Relaxed surfaces of Co2Al5 (P63/mmc)

Miller indices refer to the conventional cell with roughly a = 7.6 Å, c = 7.5 Å. A slab's termination, or an adsorbate's site, needn't be the most stable one. Unless it was free, the lattice is the bulk crystal's, which may come from another functional.

A (0001) slab (80 Al and 32 Co atoms), relaxed in r2SCAN:
112
Lattice="7.6129 0 0 0 13.186 0 0 0 29.057" pbc="T T F"
Al 0 13.174 7.085
Al 0 10.724 7.639
Al 2.125 1.208 7.694
Al 5.488 1.208 7.694
Al 3.806 4.506 7.714
Al 1.941 7.654 7.702
Al 5.672 7.654 7.702
Co 3.806 2.345 8.712
Co 0 8.681 8.654
Al 1.476 3.58 8.805
Al 6.137 3.58 8.805
Al 0 6.086 8.775
Al 2.339 10.092 8.793
Al 5.274 10.092 8.793
Co 0 1.671 8.887
Co 1.443 12.334 8.892
Co 6.17 12.334 8.892
Al 3.806 12.633 8.86
Co 2.352 5.774 9.038
Co 5.261 5.774 9.038
Co 3.806 8.244 9.017
Al 2.291 1.324 10.326
Al 5.322 1.324 10.326
Al 1.543 7.893 10.348
Al 6.07 7.893 10.348
Al 0 10.528 10.292
Al 3.806 4.025 10.379
Al 0 13.184 10.729
Al 3.806 6.604 10.839
Al 0 2.556 11.221
Al 3.806 9.162 11.231
Al 2.212 11.899 11.209
Al 5.401 11.899 11.209
Al 1.582 5.323 11.264
Al 6.031 5.323 11.264
Al 3.806 0.403 12.63
Co 1.452 0.842 12.614
Co 6.16 0.842 12.614
Al 1.548 9.68 12.648
Al 6.065 9.68 12.648
Co 3.806 10.987 12.641
Co 0 11.502 12.614
Al 2.26 3.096 12.667
Al 5.353 3.096 12.667
Co 0 4.392 12.664
Co 3.806 4.923 12.697
Al 0 7.014 12.687
Co 2.351 7.434 12.698
Co 5.262 7.434 12.698
Al 0 2.554 14.063
Al 1.59 5.318 14.093
Al 6.023 5.318 14.093
Al 3.806 9.153 14.078
Al 2.216 11.904 14.051
Al 5.397 11.904 14.051
Al 0 13.18 14.488
Al 3.806 6.599 14.569
Al 2.217 1.275 14.964
Al 5.396 1.275 14.964
Al 3.806 4.039 14.994
Al 1.59 7.875 15.006
Al 6.023 7.875 15.006
Al 0 10.626 14.979
Co 0 1.67 16.36
Co 3.806 2.201 16.393
Al 1.547 3.497 16.39
Al 6.066 3.497 16.39
Co 2.354 5.751 16.443
Co 5.259 5.751 16.443
Al 0 6.19 16.427
Co 3.806 8.277 16.443
Co 0 8.792 16.416
Al 2.259 10.099 16.409
Al 5.354 10.099 16.409
Co 1.455 12.345 16.359
Co 6.158 12.345 16.359
Al 3.806 12.765 16.37
Al 2.225 1.27 17.793
Al 5.388 1.27 17.793
Al 3.806 4.037 17.836
Al 1.595 7.88 17.848
Al 6.018 7.88 17.848
Al 0 10.617 17.826
Al 0 13.175 18.218
Al 3.806 6.595 18.328
Al 0 2.568 18.678
Al 1.515 5.269 18.731
Al 6.098 5.269 18.731
Al 2.263 11.886 18.709
Al 5.35 11.886 18.709
Al 3.806 9.25 18.765
Co 1.454 0.819 20.019
Co 6.159 0.819 20.019
Co 0 11.535 20.04
Co 3.806 4.922 20.17
Al 0 7.146 20.197
Co 2.363 7.445 20.165
Co 5.25 7.445 20.165
Al 3.806 0.507 20.282
Al 2.331 3.013 20.252
Al 5.282 3.013 20.252
Co 0 4.248 20.345
Al 1.468 9.687 20.264
Al 6.145 9.687 20.264
Co 3.806 11.097 20.403
Al 0 2.087 21.343
Al 1.681 5.385 21.363
Al 5.932 5.385 21.363
Al 3.806 9.055 21.418
Al 1.866 12.125 21.355
Al 5.747 12.125 21.355
Al 3.806 6.605 21.972

A (0001) slab (40 Al and 16 Co atoms), relaxed in r2SCAN with the first 24 atoms held:
56
Lattice="7.6129 0 0 -3.8065 6.593 0 0 0 28.5992" pbc="T T F"
Al 0 2.556 11.227
Al -1.593 5.315 11.227
Al 1.593 5.315 11.227
Al 3.806 0.419 12.649
Co 1.449 0.836 12.649
Co 6.164 0.836 12.649
Al 2.266 3.087 12.649
Al 5.347 3.087 12.649
Co 0 4.395 12.649
Co 3.806 4.92 12.649
Al 0 2.556 14.071
Al -1.593 5.315 14.071
Al 1.593 5.315 14.071
Al 0 0 14.529
Al 2.214 1.278 14.986
Al 5.399 1.278 14.986
Al 3.806 4.037 14.986
Co 0 1.673 16.408
Co 3.806 2.198 16.408
Al -1.54 3.506 16.408
Al 1.54 3.506 16.408
Co -2.358 5.757 16.408
Co 2.358 5.757 16.408
Al 0 6.174 16.408
Al 0 0 6.985
Al 2.082 1.202 7.676
Al 5.531 1.202 7.676
Al 3.806 4.189 7.676
Co 3.806 2.198 8.759
Co 0 1.645 8.926
Al -1.462 3.551 8.855
Al 1.462 3.551 8.855
Co -2.382 5.771 8.926
Co 2.382 5.771 8.926
Al 0 6.084 8.855
Al 2.258 1.303 10.347
Al 5.355 1.303 10.347
Al 3.806 3.986 10.347
Al 0 0 10.775
Al 2.226 1.285 17.845
Al 5.387 1.285 17.845
Al 3.806 4.022 17.845
Al 0 0 18.282
Al 0 2.626 18.762
Al -1.533 5.28 18.762
Al 1.533 5.28 18.762
Co 1.449 0.837 20.075
Co 6.164 0.837 20.075
Co 3.806 4.92 20.075
Al 3.806 0.499 20.336
Al 2.336 3.047 20.336
Al 5.277 3.047 20.336
Co 0 4.395 20.461
Al 0 2.171 21.394
Al -1.926 5.507 21.394
Al 1.926 5.507 21.394

A (10-10) slab (40 Al and 16 Co atoms), relaxed in r2SCAN:
56
Lattice="7.5185 0 0 0 7.6129 0 0 0 27.206" pbc="T T F"
Al 3.904 0 7.028
Al 5.624 3.806 7.611
Co 5.585 1.475 8
Co 5.585 6.137 8
Al 0.404 2.238 8.181
Al 3.306 2.269 8.194
Al 3.306 5.344 8.194
Al 0.404 5.375 8.181
Co 1.939 0 8.692
Co 1.849 3.806 9.145
Al 7.066 0 9.333
Al 4.176 0 9.599
Al 5.663 2.287 10.153
Al 5.663 5.326 10.153
Al 1.843 1.547 10.48
Al 1.843 6.066 10.48
Al 3.277 3.806 11.032
Al 0.472 3.806 11.053
Co 5.68 0 11.339
Co 5.641 3.806 11.992
Al 4.226 1.574 12.315
Al 7.074 1.578 12.345
Al 4.226 6.039 12.315
Al 7.074 6.035 12.345
Co 1.887 2.358 12.766
Co 1.887 5.255 12.766
Al 1.887 0 13.164
Al 0.006 3.806 13.613
Al 3.765 3.806 13.593
Al 5.646 0 14.042
Co 5.646 2.358 14.44
Co 5.646 5.255 14.44
Al 0.467 1.574 14.891
Al 3.315 1.578 14.861
Al 0.467 6.039 14.891
Al 3.315 6.035 14.861
Co 1.882 3.806 15.214
Co 1.92 0 15.867
Al 4.231 3.806 16.153
Al 7.036 3.806 16.174
Al 5.602 1.547 16.726
Al 5.602 6.066 16.726
Al 1.903 2.287 17.053
Al 1.903 5.326 17.053
Al 0.417 0 17.607
Al 3.307 0 17.873
Co 5.608 3.806 18.061
Co 5.699 0 18.514
Al 4.164 2.238 19.025
Al 7.066 2.269 19.012
Al 7.066 5.344 19.012
Al 4.164 5.375 19.025
Co 1.826 1.475 19.206
Co 1.826 6.137 19.206
Al 1.865 3.806 19.595
Al 0.145 0 20.178

A (11-20) slab (60 Al and 24 Co atoms), relaxed in r2SCAN:
84
Lattice="7.5185 0 0 0 13.186 0 0 0 26.3485" pbc="T T F"
Co 1.88 5.896 7.324
Co 5.639 7.29 7.324
Al 4.133 5.288 7.761
Al 7.145 5.288 7.761
Al 0.374 7.898 7.761
Al 3.386 7.898 7.761
Al 1.88 3.614 7.961
Al 5.639 9.572 7.961
Al 0 0 9.199
Al 3.759 0 9.199
Al 4.177 2.622 9.249
Al 7.1 2.622 9.249
Al 0.418 10.564 9.249
Al 3.341 10.564 9.249
Co 5.639 4.447 9.306
Co 1.88 8.739 9.306
Co 1.88 1.729 9.391
Co 5.639 11.457 9.391
Al 1.88 6.193 9.525
Al 5.639 6.993 9.525
Co 5.639 0.827 10.764
Co 1.88 12.359 10.764
Al 1.88 3.517 10.937
Al 5.639 9.669 10.937
Al 4.217 5.285 10.991
Al 7.061 5.285 10.991
Al 0.458 7.901 10.991
Al 3.302 7.901 10.991
Al 0.467 1.266 11.485
Al 3.292 1.266 11.485
Al 4.226 11.92 11.485
Al 7.052 11.92 11.485
Al 5.639 3.056 11.59
Al 1.88 10.13 11.59
Co 1.88 5.772 11.816
Co 5.639 7.414 11.816
Al 5.639 0.417 13.174
Co 1.88 2.118 13.174
Al 0.459 3.995 13.174
Al 3.301 3.995 13.174
Co 5.639 4.895 13.174
Al 0 6.593 13.174
Al 3.759 6.593 13.174
Co 1.88 8.291 13.174
Al 4.218 9.191 13.174
Al 7.06 9.191 13.174
Co 5.639 11.068 13.174
Al 1.88 12.769 13.174
Co 1.88 5.772 14.532
Co 5.639 7.414 14.532
Al 5.639 3.056 14.758
Al 1.88 10.13 14.758
Al 0.467 1.266 14.863
Al 3.292 1.266 14.863
Al 4.226 11.92 14.863
Al 7.052 11.92 14.863
Al 1.88 3.517 15.411
Al 4.217 5.285 15.357
Al 7.061 5.285 15.357
Al 0.458 7.901 15.357
Al 3.302 7.901 15.357
Al 5.639 9.669 15.411
Co 5.639 0.827 15.585
Co 1.88 12.359 15.585
Al 1.88 6.193 16.824
Al 5.639 6.993 16.824
Co 1.88 1.729 16.957
Co 5.639 4.447 17.043
Co 1.88 8.739 17.043
Co 5.639 11.457 16.957
Al 0 0 17.15
Al 3.759 0 17.15
Al 4.177 2.622 17.099
Al 7.1 2.622 17.099
Al 0.418 10.564 17.099
Al 3.341 10.564 17.099
Al 1.88 3.614 18.388
Al 5.639 9.572 18.388
Al 4.133 5.288 18.587
Al 7.145 5.288 18.587
Al 0.374 7.898 18.587
Al 3.386 7.898 18.587
Co 1.88 5.896 19.024
Co 5.639 7.29 19.024

A (21-30) slab (100 Al and 40 Co atoms), relaxed in r2SCAN with the first 70 atoms held:
140
Lattice="7.5185 0 0 0 20.1419 0 0 0 28.9344" pbc="T T F"
Al 4.217 12.713 11.289
Al 7.061 12.713 11.289
Co 1.88 2.877 11.56
Al 1.88 10.927 11.579
Co 5.639 14.935 11.641
Al 5.639 1.131 11.896
Co 5.639 8.289 11.994
Co 1.88 13.292 11.957
Al 1.88 0.308 12.055
Co 1.88 6.646 12.31
Al 5.639 10.653 12.371
Co 5.639 18.703 12.391
Al 0.458 8.867 12.662
Al 3.301 8.867 12.662
Al 4.217 16.897 12.738
Al 7.061 16.897 12.738
Al 5.639 4.042 12.904
Co 1.88 16.03 12.905
Al 4.217 6.357 13.145
Al 7.061 6.357 13.145
Al 0 14.387 13.221
Al 3.759 14.387 13.221
Al 0.458 2.275 13.298
Al 3.301 2.275 13.298
Al 1.88 4.59 13.538
Co 5.639 12.744 13.537
Al 0.458 11.877 13.704
Al 3.301 11.877 13.704
Al 4.217 19.907 13.781
Al 7.061 19.907 13.781
Co 5.639 1.986 14.133
Co 1.88 10.071 14.052
Al 1.88 18.121 14.071
Co 1.88 0.344 14.449
Al 5.639 8.324 14.388
Al 1.88 7.501 14.546
Co 5.639 15.482 14.486
Co 1.88 13.84 14.802
Co 5.639 5.755 14.883
Al 5.639 17.847 14.863
Al 4.217 3.949 15.23
Al 7.061 3.949 15.23
Al 0.458 16.061 15.154
Al 3.301 16.061 15.154
Co 1.88 3.081 15.397
Al 5.639 11.235 15.396
Al 4.217 13.55 15.637
Al 7.061 13.55 15.637
Al 0 1.439 15.713
Al 3.759 1.439 15.713
Al 0.458 9.469 15.789
Al 3.301 9.469 15.789
Al 1.88 11.784 16.03
Co 5.639 19.938 16.029
Al 0.458 19.07 16.196
Al 3.301 19.07 16.196
Al 4.217 6.959 16.273
Al 7.061 6.959 16.273
Co 1.88 17.264 16.544
Al 1.88 5.173 16.563
Co 5.639 9.18 16.624
Co 1.88 7.537 16.941
Al 5.639 15.518 16.88
Co 5.639 2.534 16.978
Al 1.88 14.695 17.038
Co 1.88 0.891 17.294
Al 5.639 4.898 17.355
Co 5.639 12.948 17.374
Al 0.458 3.112 17.646
Al 3.301 3.112 17.646
Co 5.639 13.93 7.295
Al 5.639 16.263 7.539
Co 1.88 12.518 7.569
Al 0.402 14.605 7.628
Al 3.357 14.605 7.628
Al 4.132 12.044 8.134
Al 7.146 12.044 8.134
Al 0.405 17.566 8.628
Al 3.354 17.566 8.628
Al 1.88 10.416 8.663
Co 5.639 18.299 8.68
Co 1.88 15.803 9.004
Al 5.639 14.059 9.505
Co 5.639 1.152 9.681
Al 1.88 13.291 9.652
Co 5.639 11.534 9.82
Co 1.88 19.587 9.873
Al 5.639 3.474 9.989
Al 0.418 1.745 10.125
Al 3.342 1.745 10.125
Al 4.18 9.743 10.161
Al 7.098 9.743 10.161
Co 1.88 8.883 10.471
Al 5.639 16.961 10.477
Al 4.218 19.354 10.46
Al 7.059 19.354 10.46
Al 0 7.186 10.639
Al 3.759 7.186 10.639
Al 0.467 15.244 10.808
Al 3.292 15.244 10.808
Al 1.88 17.555 11.024
Co 5.639 5.548 11.123
Al 0.414 4.635 11.156
Al 3.345 4.635 11.156
Co 1.88 10.299 17.821
Al 4.168 11.203 17.785
Al 7.11 11.203 17.785
Al 5.639 18.42 17.949
Al 4.222 0.573 18.128
Al 7.056 0.573 18.128
Al 0.004 8.644 18.295
Al 3.755 8.644 18.295
Al 0.447 16.674 18.277
Al 3.312 16.674 18.277
Co 5.639 6.936 18.473
Al 1.88 18.983 18.492
Al 0.421 6.079 18.776
Al 3.338 6.079 18.776
Al 4.194 14.08 18.808
Al 7.084 14.08 18.808
Al 1.88 12.395 18.966
Co 1.88 4.286 19.117
Co 5.639 16.348 19.201
Al 5.639 2.516 19.278
Al 1.88 1.747 19.43
Co 1.88 14.745 19.369
Co 5.639 0.041 19.942
Al 5.639 5.369 20.267
Co 1.88 17.508 20.313
Al 4.193 18.38 20.318
Al 7.085 18.38 20.318
Al 0.161 15.836 20.678
Al 3.598 15.836 20.678
Al 0.383 3.745 20.809
Al 3.376 3.745 20.809
Al 4.142 1.176 21.311
Al 7.135 1.176 21.311
Co 5.639 3.26 21.366
Al 1.88 19.624 21.391
Co 1.88 1.836 21.645
